Relaxed crystal structures

Y4Si3 (I-43d), relaxed in HSE06:
{"group": "I-43d", "cell": {"a": 8.785}, "sites": [["Si", "12a", 0.375, 0, 0.25], ["Y", "16c", 0.0652, 0.0652, 0.0652]]}

Hf3As4 (I-43d), relaxed in HSE06:
{"group": "I-43d", "cell": {"a": 8.098}, "sites": [["Hf", "12a", 0.375, 0, 0.25], ["As", "16c", 0.0779, 0.0779, 0.0779]]}
